Relaxed structures from a DFT study of Al vacancy in Al3Ta (I4/mmm)

They can include metastable forms and reference structures, such as a clean host or a free molecule. Learned potentials proposed many of the starting structures, and made any amorphous part.

A periodic cell (Al80Ta27), relaxed in r2SCAN:
107
Lattice="-11.5058 0 0 0 11.5058 0 5.7529 -5.7529 -12.7565" pbc="T T T"
Ta -5.753 -5.752 -12.752
Ta -1.919 -5.752 -12.753
Al -3.836 -3.835 -12.751
Ta -5.753 -1.918 -12.752
Ta -1.919 -1.918 -12.753
Al -5.754 -3.835 -10.622
Al -1.918 -3.835 -10.622
Al 1.917 -3.835 -10.63
Al -3.836 -1.917 -10.622
Al -0.002 -1.916 -10.63
Al 3.836 -1.916 -10.63
Al -5.755 -0.002 -10.63
Al -1.916 -0.001 -10.63
Al 1.917 0 -10.638
Al -3.836 1.918 -10.63
Al -0.001 1.918 -10.638
Al 3.835 1.918 -10.638
Al -5.755 3.837 -10.631
Al -1.916 3.837 -10.63
Al 1.917 3.836 -10.638
Al -3.836 5.753 -10.622
Al -0.002 5.751 -10.63
Al 3.836 5.751 -10.63
Ta 0.001 -3.835 -8.504
Ta 3.834 -3.835 -8.504
Al -5.749 -1.921 -8.468
Al -1.922 -1.921 -8.469
Al 1.917 -1.918 -8.499
Ta -3.836 0.001 -8.504
Ta 0 0.001 -8.508
Ta 3.834 0.001 -8.508
Al -5.753 1.918 -8.5
Al -1.918 1.918 -8.5
Al 1.917 1.918 -8.51
Ta -3.836 3.834 -8.505
Ta 0 3.835 -8.508
Ta 3.834 3.835 -8.508
Al -5.75 5.757 -8.469
Al -1.922 5.757 -8.468
Al 1.917 5.753 -8.499
Ta -3.836 7.67 -8.486
Al -7.668 -1.922 -6.372
Al -0.004 -1.923 -6.371
Al -5.748 -0.003 -6.372
Al -1.923 -0.003 -6.372
Al 1.917 -0.001 -6.379
Al -7.67 1.918 -6.379
Al -3.836 1.918 -6.375
Al -0.002 1.918 -6.379
Al -5.749 3.838 -6.372
Al -1.923 3.839 -6.372
Al 1.917 3.837 -6.379
Al -7.667 5.758 -6.372
Al -0.004 5.758 -6.372
Al 1.917 7.671 -6.374
Al -3.836 -1.947 -6.314
Al -3.836 5.783 -6.315
Al -5.723 7.671 -6.314
Al -1.948 7.671 -6.314
Ta -5.78 -1.89 -4.252
Ta -1.89 -1.89 -4.252
Al -7.67 -0.002 -4.252
Al -3.836 -0.031 -4.252
Al -0.002 -0.001 -4.252
Ta -5.746 1.918 -4.252
Ta -1.926 1.918 -4.252
Ta 1.917 1.918 -4.252
Al -7.669 3.837 -4.252
Al -0.002 3.838 -4.252
Al -3.836 3.866 -4.253
Ta -5.781 5.726 -4.252
Ta -1.891 5.726 -4.252
Ta 1.918 5.761 -4.252
Al -7.64 7.671 -4.252
Al -0.031 7.67 -4.252
Ta 1.917 9.581 -4.252
Al -3.836 5.784 -2.19
Al -5.724 7.671 -2.189
Al -1.948 7.671 -2.189
Al -3.836 9.557 -2.19
Al -9.589 -0.001 -2.125
Al -5.748 -0.003 -2.132
Al -1.923 -0.003 -2.132
Al -7.67 1.918 -2.125
Al -3.836 1.918 -2.13
Al -0.002 1.918 -2.125
Al -9.589 3.837 -2.125
Al -5.748 3.839 -2.132
Al -1.923 3.839 -2.132
Al -7.668 5.758 -2.132
Al -0.004 5.758 -2.132
Al -9.589 7.671 -2.129
Al -7.668 9.584 -2.132
Al -0.004 9.584 -2.132
Ta -3.836 0.001 0
Al -5.753 1.918 -0.004
Al -1.919 1.918 -0.004
Ta -3.836 3.834 0
Al -9.589 5.754 -0.005
Al -5.75 5.757 -0.035
Al -1.922 5.757 -0.035
Ta -7.672 7.671 0
Ta -3.836 7.67 -0.018
Ta 0.001 7.671 0
Al -9.589 9.588 -0.005
Al -5.75 9.585 -0.035
Al -1.922 9.585 -0.036

A periodic cell (Al80Ta27), relaxed in r2SCAN:
107
Lattice="-11.5058 0 0 0 11.5058 0 5.7529 -5.7529 -12.7565" pbc="T T T"
Al -3.834 -3.835 -12.755
Al -0.003 -3.835 -12.755
Ta -5.751 1.918 -12.746
Ta 1.914 1.918 -12.745
Al -5.752 -3.835 -10.632
Al -1.919 -3.835 -10.626
Al 1.915 -3.835 -10.632
Al -3.832 -1.922 -10.627
Al -0.005 -1.922 -10.627
Al 3.834 -1.916 -10.628
Al -5.751 0 -10.625
Al -1.919 -0.01 -10.624
Al 1.913 0 -10.625
Al -3.829 1.918 -10.627
Al -0.008 1.918 -10.627
Al 3.834 1.918 -10.622
Al -5.751 3.836 -10.625
Al -1.918 3.846 -10.624
Al 1.913 3.836 -10.625
Al -3.832 5.759 -10.627
Al -0.006 5.759 -10.627
Al 3.834 5.753 -10.628
Ta -3.877 -3.835 -8.552
Ta 0.039 -3.834 -8.552
Ta 3.834 -3.835 -8.501
Al -5.754 -1.914 -8.492
Al 1.917 -1.913 -8.492
Ta -3.827 -0.005 -8.507
Ta -0.011 -0.006 -8.507
Ta 3.834 0.002 -8.5
Al -5.746 1.919 -8.487
Al -1.919 1.918 -8.5
Al 1.909 1.918 -8.487
Ta -3.826 3.842 -8.507
Ta -0.011 3.842 -8.507
Ta 3.834 3.835 -8.5
Al -5.754 5.75 -8.493
Al 1.916 5.75 -8.492
Al -1.92 -1.983 -8.429
Al -1.918 5.82 -8.428
Al -3.737 -2.016 -6.378
Al -0.1 -2.016 -6.378
Al -7.672 -1.924 -6.374
Al -5.722 -0.032 -6.378
Al -1.919 -0.021 -6.375
Al 1.885 -0.032 -6.378
Al -7.672 1.918 -6.378
Al -3.83 1.918 -6.381
Al -0.008 1.918 -6.381
Al -5.722 3.868 -6.378
Al -1.919 3.858 -6.376
Al 1.884 3.868 -6.378
Al -7.672 5.76 -6.374
Al -3.738 5.852 -6.378
Al -0.1 5.853 -6.378
Al -5.732 7.671 -6.38
Al 1.895 7.671 -6.38
Al -7.672 -0.008 -4.269
Al -3.84 0.001 -4.263
Al 0.003 0 -4.263
Ta -5.755 1.918 -4.256
Ta -1.919 1.918 -4.255
Ta 1.918 1.918 -4.255
Al -7.672 3.844 -4.269
Al -3.84 3.836 -4.264
Al 0.003 3.836 -4.263
Al -7.671 7.671 -4.256
Al -3.77 7.671 -4.327
Al -0.068 7.671 -4.327
Ta -1.919 -1.877 -4.203
Ta -1.919 5.713 -4.204
Ta -5.748 5.763 -4.248
Ta 1.91 5.763 -4.249
Ta -5.748 9.579 -4.248
Ta 1.91 9.578 -4.249
Al -9.59 -0.003 -2.131
Al -5.753 -0.003 -2.131
Al -1.919 -0.001 -2.123
Al -7.672 1.918 -2.134
Al -3.837 1.918 -2.128
Al 0 1.918 -2.128
Al -9.59 3.839 -2.131
Al -5.753 3.839 -2.131
Al -1.919 3.837 -2.124
Al -7.672 5.761 -2.129
Al -3.831 5.758 -2.129
Al -0.006 5.758 -2.129
Al -9.599 7.671 -2.132
Al -5.744 7.671 -2.132
Al -1.919 7.671 -2.13
Al -7.672 9.581 -2.129
Al -3.831 9.584 -2.128
Al -0.006 9.584 -2.129
Ta -7.671 -0.002 -0.01
Ta -3.837 0 0.001
Ta 0 0 0.001
Al -1.919 1.918 0
Ta -7.671 3.838 -0.01
Ta -3.837 3.837 0
Ta 0 3.837 0.001
Al -9.588 5.755 0.001
Al -5.755 5.755 0.001
Al -1.919 5.756 -0.001
Ta -7.672 7.671 0.001
Al -9.588 9.588 0.001
Al -5.755 9.588 0
Al -1.919 9.586 -0.001
